Relaxed surfaces of TaRe5N12Ti2 (Amm2)

Miller indices refer to the conventional cell with roughly a = 10.3 Å, b = 8.6 Å, c = 4.9 Å. A slab's termination, or an adsorbate's site, needn't be the most stable one. Unless it was free, the lattice is the bulk crystal's, which may come from another functional.

A (100) slab with N10Re6 beyond the crystal's formula (N34Re16Ta2Ti4), relaxed in r2SCAN:
56
Lattice="4.924 0 0 0 8.4591 0 0 0 27.7376" pbc="T T F"
N 1.637 0.059 7.541
N 1.646 5.593 7.547
N 4.102 7.068 7.534
N 4.13 1.449 7.564
N 4.109 4.211 7.566
Re 3.27 0.017 8.727
Re 0.839 1.42 8.698
Re 3.34 2.819 8.725
Re 0.815 4.256 8.701
Re 3.291 5.656 8.734
Re 0.819 7.051 8.698
N 1.672 2.859 9.91
N 1.597 0.011 9.979
N 4.146 1.384 9.994
N 4.08 4.235 10.006
N 1.664 5.612 9.988
N 4.129 7.098 9.97
Ti 2.452 4.212 11.35
Ti 0.007 8.451 11.392
N 0.758 1.39 12.608
N 3.213 2.815 12.606
N 0.885 4.214 12.606
N 3.213 5.612 12.609
N 0.756 7.044 12.607
N 3.343 8.446 12.605
Re 4.068 1.438 13.869
Re 1.61 2.765 13.869
Ta 4.126 4.214 13.869
Re 1.61 5.666 13.869
Re 4.067 6.992 13.869
Ta 1.665 8.446 13.869
N 0.758 1.39 15.129
N 3.213 2.815 15.132
N 0.885 4.214 15.132
N 3.213 5.612 15.128
N 0.756 7.044 15.13
N 3.343 8.446 15.132
Ti 0.007 8.451 16.345
Ti 2.452 4.212 16.388
N 4.146 1.384 17.743
N 4.08 4.235 17.732
N 1.664 5.612 17.75
N 1.597 0.011 17.759
N 1.672 2.859 17.827
N 4.129 7.098 17.768
Re 3.27 0.017 19.011
Re 0.839 1.42 19.04
Re 3.34 2.819 19.013
Re 0.815 4.256 19.037
Re 3.291 5.656 19.003
Re 0.819 7.051 19.04
N 1.637 0.059 20.196
N 4.13 1.449 20.174
N 4.109 4.211 20.172
N 1.646 5.593 20.19
N 4.102 7.068 20.203

A (100) slab with N6Re3 beyond the crystal's formula (N18Re8TaTi2), relaxed in r2SCAN:
29
Lattice="4.8939 0 0 2.4168 4.2556 0 0 0 27.7376" pbc="T T F"
N 1.617 0.006 7.548
N 4.071 1.414 7.546
N 6.507 2.853 7.548
Re 3.246 0.005 8.715
Re 5.703 1.436 8.715
Re 3.248 2.828 8.712
N 1.583 0.003 9.98
N 4.087 1.387 9.981
N 6.526 2.881 9.98
Ti 4.891 0.006 11.364
N 0.828 1.363 12.61
N 3.206 2.9 12.609
N 5.716 4.209 12.61
Re 1.682 0.001 13.869
Ta 4.051 1.448 13.869
Re 6.48 2.794 13.869
N 0.828 1.363 15.127
N 3.206 2.9 15.129
N 5.716 4.209 15.127
Ti 4.891 0.006 16.373
N 1.583 0.003 17.757
N 4.087 1.387 17.757
N 6.526 2.881 17.757
Re 3.246 0.005 19.022
Re 5.703 1.436 19.022
Re 3.248 2.828 19.026
N 1.617 0.006 20.189
N 4.071 1.414 20.192
N 6.507 2.853 20.189

A (100) slab with N4Re3 beyond the crystal's formula (N16Re8TaTi2), relaxed in r2SCAN:
27
Lattice="4.8939 0 0 2.4168 4.2556 0 0 0 27.7376" pbc="T T F"
N 4.041 1.411 7.561
N 6.48 2.849 7.561
Re 3.247 0.001 8.719
Re 5.663 1.453 8.718
Re 3.208 2.806 8.713
N 1.574 0 9.909
N 4.064 1.382 10.01
N 6.505 2.881 10.008
Ti 0.035 0.007 11.376
N 0.866 1.363 12.604
N 3.246 2.898 12.604
N 5.755 4.21 12.609
Ta 4.091 1.444 13.869
Re 1.627 2.795 13.869
Re 4.135 4.254 13.869
N 0.866 1.363 15.133
N 3.246 2.898 15.134
N 5.755 4.21 15.128
Ti 0.035 0.007 16.362
N 4.064 1.382 17.728
N 6.505 2.881 17.729
N 1.574 0 17.828
Re 3.247 0.001 19.018
Re 5.663 1.453 19.02
Re 3.208 2.806 19.024
N 4.041 1.411 20.177
N 6.48 2.849 20.177

A (100) slab with N12Re6Ti2 beyond the crystal's formula (N36Re16Ta2Ti6), relaxed in r2SCAN:
60
Lattice="4.924 0 0 0 8.4591 0 0 0 30.6925" pbc="T T F"
Ti 0.038 0 7.908
N 1.632 0 8.913
N 4.133 1.387 8.893
N 4.089 4.23 8.943
N 4.133 7.073 8.893
N 1.638 2.824 8.958
N 1.638 5.635 8.958
Re 3.281 2.834 10.133
Re 3.281 5.626 10.133
Re 3.266 0 10.186
Re 0.846 1.454 10.207
Re 0.81 4.23 10.164
Re 0.846 7.005 10.207
N 1.614 0 11.436
N 4.119 1.382 11.408
N 1.679 2.871 11.425
N 4.05 4.23 11.406
N 1.679 5.588 11.425
N 4.119 7.077 11.408
Ti 0.011 0 12.896
Ti 2.482 4.23 12.899
N 3.346 0 14.072
N 0.768 1.399 14.07
N 3.234 2.828 14.072
N 0.886 4.23 14.072
N 3.234 5.631 14.072
N 0.768 7.06 14.07
Ta 1.666 0 15.346
Re 4.08 1.441 15.346
Re 1.619 2.788 15.346
Ta 4.132 4.23 15.346
Re 1.619 5.671 15.346
Re 4.08 7.018 15.346
N 3.346 0 16.621
N 0.768 1.399 16.622
N 3.234 2.828 16.62
N 0.886 4.23 16.62
N 3.234 5.631 16.62
N 0.768 7.06 16.622
Ti 0.011 0 17.797
Ti 2.482 4.23 17.794
N 1.614 0 19.257
N 4.119 1.382 19.284
N 1.679 2.871 19.267
N 4.05 4.23 19.287
N 1.679 5.588 19.267
N 4.119 7.077 19.284
Re 3.266 0 20.507
Re 0.846 1.454 20.486
Re 0.81 4.23 20.528
Re 0.846 7.005 20.486
Re 3.281 2.834 20.559
Re 3.281 5.626 20.559
N 1.638 2.824 21.735
N 4.089 4.23 21.749
N 1.638 5.635 21.735
N 1.632 0 21.78
N 4.133 1.387 21.8
N 4.133 7.073 21.8
Ti 0.038 0 22.785

A (100) slab with N10Re6Ti2 beyond the crystal's formula (N34Re16Ta2Ti6), relaxed in r2SCAN:
58
Lattice="4.924 0 0 0 8.4591 0 0 0 30.6925" pbc="T T F"
Ti 0.021 0 7.935
N 1.62 0 8.934
N 4.135 1.432 8.88
N 4.135 7.027 8.88
N 1.632 2.843 8.987
N 1.632 5.616 8.987
Re 0.789 4.23 10.14
Re 3.277 0 10.184
Re 0.836 1.462 10.223
Re 3.285 2.791 10.159
Re 3.285 5.669 10.159
Re 0.836 6.997 10.223
N 1.611 0 11.434
N 4.116 1.369 11.43
N 1.655 2.894 11.44
N 4.045 4.23 11.369
N 1.655 5.566 11.44
N 4.116 7.09 11.43
Ti 0.03 0 12.909
Ti 2.507 4.23 12.874
N 3.36 0 14.074
N 0.785 1.402 14.072
N 3.249 2.829 14.072
N 0.909 4.23 14.076
N 3.249 5.63 14.072
N 0.785 7.057 14.072
Ta 1.683 0 15.346
Re 4.094 1.443 15.346
Re 1.638 2.79 15.346
Ta 4.15 4.23 15.346
Re 1.638 5.669 15.346
Re 4.094 7.016 15.346
N 3.36 0 16.618
N 0.785 1.402 16.62
N 3.249 2.829 16.621
N 0.909 4.23 16.616
N 3.249 5.63 16.621
N 0.785 7.057 16.62
Ti 0.03 0 17.784
Ti 2.507 4.23 17.818
N 1.611 0 19.258
N 4.116 1.369 19.263
N 1.655 2.894 19.253
N 4.045 4.23 19.323
N 1.655 5.566 19.253
N 4.116 7.09 19.263
Re 3.277 0 20.509
Re 0.836 1.462 20.47
Re 3.285 2.791 20.534
Re 3.285 5.669 20.534
Re 0.836 6.997 20.47
Re 0.789 4.23 20.552
N 1.632 2.843 21.706
N 1.632 5.616 21.706
N 1.62 0 21.759
N 4.135 1.432 21.813
N 4.135 7.027 21.813
Ti 0.021 0 22.758
